Relaxed structures: Fm-3m Ar(100) on Fd-3m Si(100)

10 cells of Ar(100) on 9 of Si(100), with [021] along [011]; the film is strained by −0.5% and −0.5% in the plane and +0.8% along its normal. The learned potential PET-MAD placed the film on the substrate, for up to three pairs of terminations. DFT then relaxed up to 6 Å on each side of the interface, with the rest of the substrate held and the rest of the film rigid, and the same atoms of each slab alone.

The interface (Ar70H18Si153), relaxed in r2SCAN+rVV10:
241
Lattice="11.5209 0 0 0 11.5209 0 0 0 56" pbc="T T F"
H 1.923 1.66 6.649
H 5.763 1.66 6.649
H 9.603 1.66 6.649
H 1.923 5.5 6.649
H 5.763 5.5 6.649
H 9.603 5.5 6.649
H 1.923 9.34 6.649
H 5.763 9.34 6.649
H 9.603 9.34 6.649
H 1.915 3.691 7.799
H 5.755 3.691 7.799
H 9.595 3.691 7.799
H 1.915 7.531 7.799
H 5.755 7.531 7.799
H 9.595 7.531 7.799
H 1.915 11.371 7.799
H 5.755 11.371 7.799
H 9.595 11.371 7.799
Si 1.92 2.223 8.022
Si 5.76 2.223 8.022
Si 9.6 2.223 8.022
Si 1.92 6.063 8.022
Si 5.76 6.063 8.022
Si 9.6 6.063 8.022
Si 1.92 9.904 8.022
Si 5.76 9.904 8.022
Si 9.6 9.904 8.022
Si 3.839 1.896 9.313
Si 7.679 1.896 9.313
Si 11.52 1.896 9.313
Si 3.839 5.736 9.313
Si 7.679 5.736 9.313
Si 11.52 5.736 9.313
Si 3.839 9.576 9.313
Si 7.679 9.576 9.313
Si 11.52 9.576 9.313
Si 0 3.818 10.67
Si 3.841 3.818 10.67
Si 7.681 3.818 10.67
Si 0 7.658 10.67
Si 3.841 7.658 10.67
Si 7.681 7.658 10.67
Si 0 11.498 10.67
Si 3.841 11.498 10.67
Si 7.681 11.498 10.67
Si 1.92 0.002 12.026
Si 5.76 0.002 12.026
Si 9.6 0.002 12.026
Si 1.92 3.842 12.026
Si 5.76 3.842 12.026
Si 9.6 3.842 12.026
Si 1.92 7.683 12.026
Si 5.76 7.683 12.026
Si 9.6 7.683 12.026
Si 1.92 1.92 13.381
Si 5.76 1.92 13.381
Si 9.601 1.92 13.381
Si 1.92 5.76 13.381
Si 5.76 5.76 13.381
Si 9.601 5.76 13.381
Si 1.92 9.601 13.381
Si 5.76 9.601 13.381
Si 9.601 9.601 13.381
Si 0 1.92 14.738
Si 3.84 1.92 14.738
Si 7.681 1.92 14.738
Si 0 5.76 14.738
Si 3.84 5.76 14.738
Si 7.681 5.76 14.738
Si 0 9.601 14.738
Si 3.84 9.601 14.738
Si 7.681 9.601 14.738
Si 0 0 16.096
Si 3.84 0 16.096
Si 7.681 0 16.096
Si 0 3.84 16.096
Si 3.84 3.84 16.096
Si 7.681 3.84 16.096
Si 0 7.681 16.096
Si 3.84 7.681 16.096
Si 7.681 7.681 16.096
Si 1.92 0 17.454
Si 5.76 0 17.454
Si 9.601 0 17.454
Si 1.92 3.84 17.454
Si 5.76 3.84 17.454
Si 9.601 3.84 17.454
Si 1.92 7.681 17.454
Si 5.76 7.681 17.454
Si 9.601 7.681 17.454
Si 1.92 1.92 18.812
Si 5.76 1.92 18.812
Si 9.601 1.92 18.812
Si 1.92 5.76 18.812
Si 5.76 5.76 18.812
Si 9.601 5.76 18.812
Si 1.92 9.601 18.812
Si 5.76 9.601 18.812
Si 9.601 9.601 18.812
Si 0 1.92 20.169
Si 3.84 1.92 20.169
Si 7.681 1.92 20.169
Si 0 5.76 20.169
Si 3.84 5.76 20.169
Si 7.681 5.76 20.169
Si 0 9.601 20.169
Si 3.84 9.601 20.169
Si 7.681 9.601 20.169
Si 0 0 21.527
Si 3.84 0 21.527
Si 7.681 0 21.527
Si 0 3.84 21.527
Si 3.84 3.84 21.527
Si 7.681 3.84 21.527
Si 0 7.681 21.527
Si 3.84 7.681 21.527
Si 7.681 7.681 21.527
Si 1.92 0 22.885
Si 5.76 0 22.885
Si 9.601 0 22.885
Si 1.92 3.84 22.885
Si 5.76 3.84 22.885
Si 9.601 3.84 22.885
Si 1.92 7.681 22.885
Si 5.76 7.681 22.885
Si 9.601 7.681 22.885
Si 1.92 1.92 24.243
Si 5.76 1.92 24.243
Si 9.601 1.92 24.243
Si 1.92 5.76 24.243
Si 5.76 5.76 24.243
Si 9.601 5.76 24.243
Si 1.92 9.601 24.243
Si 5.76 9.601 24.243
Si 9.601 9.601 24.243
Si 3.836 1.92 25.633
Si 7.682 1.877 25.591
Si 11.518 1.973 25.585
Si 0.007 5.757 25.556
Si 3.839 5.757 25.635
Si 7.69 5.767 25.637
Si 3.835 9.6 25.63
Si 11.518 9.552 25.585
Si 7.683 9.655 25.595
Si 11.492 0.003 26.835
Si 3.838 3.838 27.023
Si 7.709 3.776 26.959
Si 11.48 3.912 26.979
Si 11.477 7.611 26.971
Si 3.835 7.68 27.013
Si 7.707 7.759 26.97
Si 3.849 11.518 27.007
Si 7.76 0.006 27.059
Si 1.867 0.013 28.299
Si 9.747 0.007 28.372
Si 5.763 3.707 28.389
Si 9.592 3.791 28.39
Si 1.909 3.96 28.4
Si 1.912 7.587 28.392
Si 9.597 7.737 28.392
Si 5.745 7.782 28.398
Si 5.755 11.5 28.397
Si 0.869 1.98 29.071
Si 6.68 5.745 29.076
Si 0.862 9.565 29.059
Si 6.751 1.846 29.447
Si 6.745 9.627 29.45
Si 0.943 5.784 29.53
Si 8.932 5.765 29.473
Si 10.156 1.921 29.724
Si 10.157 9.612 29.72
Ar 4.151 2.214 31.77
Ar 3.942 5.677 32.075
Ar 2.853 9.077 32.192
Ar 7.8 3.582 32.741
Ar 1.207 0.678 32.752
Ar 11.43 4.218 32.801
Ar 7.192 7.326 32.772
Ar 5.868 10.798 32.894
Ar 10.808 7.844 32.954
Ar 9.286 0.033 33.064
Ar 2.574 3.427 35.22
Ar 4.807 8.2 35.425
Ar 3.623 0.053 35.504
Ar 5.909 4.781 35.486
Ar 9.416 5.747 35.484
Ar 1.481 6.852 35.486
Ar 7.092 1.297 35.587
Ar 10.621 2.246 35.585
Ar 8.282 9.264 35.585
Ar 0.221 10.276 35.573
Ar 9.436 0.032 38.134
Ar 1.371 1.185 38.134
Ar 4.827 2.337 38.134
Ar 8.284 3.489 38.134
Ar 0.219 4.641 38.134
Ar 3.675 5.793 38.134
Ar 7.132 6.945 38.134
Ar 10.588 8.097 38.134
Ar 2.523 9.249 38.134
Ar 5.98 10.401 38.134
Ar 3.675 0.032 40.744
Ar 7.132 1.185 40.744
Ar 10.588 2.337 40.744
Ar 2.523 3.489 40.744
Ar 5.98 4.641 40.744
Ar 9.436 5.793 40.744
Ar 1.371 6.945 40.744
Ar 4.827 8.097 40.744
Ar 8.284 9.249 40.744
Ar 0.219 10.401 40.744
Ar 9.436 0.032 43.353
Ar 1.371 1.185 43.353
Ar 4.827 2.337 43.353
Ar 8.284 3.489 43.353
Ar 0.219 4.641 43.353
Ar 3.675 5.793 43.353
Ar 7.132 6.945 43.353
Ar 10.588 8.097 43.353
Ar 2.523 9.249 43.353
Ar 5.98 10.401 43.353
Ar 3.664 0.02 46.151
Ar 7.12 1.173 46.151
Ar 10.576 2.325 46.151
Ar 2.511 3.477 46.151
Ar 5.968 4.629 46.151
Ar 9.424 5.781 46.151
Ar 1.359 6.933 46.151
Ar 4.816 8.085 46.151
Ar 8.272 9.237 46.151
Ar 0.207 10.389 46.151
Ar 9.39 0.01 48.897
Ar 1.325 1.162 48.897
Ar 4.781 2.314 48.897
Ar 8.238 3.466 48.897
Ar 0.173 4.618 48.897
Ar 3.629 5.771 48.897
Ar 7.085 6.923 48.897
Ar 10.542 8.075 48.897
Ar 2.477 9.227 48.897
Ar 5.933 10.379 48.897

The strained slab of Fm-3m Ar(100) alone (Ar70), relaxed in r2SCAN+rVV10:
70
Lattice="11.5209 0 0 0 11.5209 0 0 0 30.24" pbc="T T F"
Ar 9.631 0.104 7.004
Ar 1.566 1.25 6.999
Ar 5.02 2.409 7
Ar 8.465 3.562 7.007
Ar 0.406 4.714 7.001
Ar 3.865 5.862 6.999
Ar 7.328 7.017 7.001
Ar 10.776 8.171 6.999
Ar 2.711 9.321 7.003
Ar 6.167 10.474 7.002
Ar 3.897 0.116 9.748
Ar 7.358 1.272 9.749
Ar 2.745 3.579 9.746
Ar 5.047 8.179 9.748
Ar 10.799 2.418 9.75
Ar 6.202 4.731 9.752
Ar 9.65 5.873 9.75
Ar 1.588 7.03 9.753
Ar 8.505 9.331 9.75
Ar 0.439 10.484 9.751
Ar 9.698 0.141 12.478
Ar 1.634 1.294 12.478
Ar 5.09 2.446 12.478
Ar 8.546 3.598 12.478
Ar 0.482 4.75 12.478
Ar 3.938 5.902 12.478
Ar 7.394 7.054 12.478
Ar 10.851 8.206 12.478
Ar 2.786 9.358 12.478
Ar 6.242 10.51 12.478
Ar 3.938 0.141 15.088
Ar 7.394 1.294 15.088
Ar 10.851 2.446 15.088
Ar 2.786 3.598 15.088
Ar 6.242 4.75 15.088
Ar 9.698 5.902 15.088
Ar 1.634 7.054 15.088
Ar 5.09 8.206 15.088
Ar 8.546 9.358 15.088
Ar 0.482 10.51 15.088
Ar 9.698 0.141 17.697
Ar 1.634 1.294 17.697
Ar 5.09 2.446 17.697
Ar 8.546 3.598 17.697
Ar 0.482 4.75 17.697
Ar 3.938 5.902 17.697
Ar 7.394 7.054 17.697
Ar 10.851 8.206 17.697
Ar 2.786 9.358 17.697
Ar 6.242 10.51 17.697
Ar 3.926 0.13 20.495
Ar 7.383 1.282 20.495
Ar 10.839 2.434 20.495
Ar 2.774 3.586 20.495
Ar 6.23 4.738 20.495
Ar 9.687 5.89 20.495
Ar 1.622 7.042 20.495
Ar 5.078 8.194 20.495
Ar 8.535 9.346 20.495
Ar 0.47 10.498 20.495
Ar 9.652 0.119 23.241
Ar 1.588 1.271 23.241
Ar 5.044 2.423 23.241
Ar 8.5 3.576 23.241
Ar 0.436 4.728 23.241
Ar 3.892 5.88 23.241
Ar 7.348 7.032 23.241
Ar 10.804 8.184 23.241
Ar 2.74 9.336 23.241
Ar 6.196 10.488 23.241
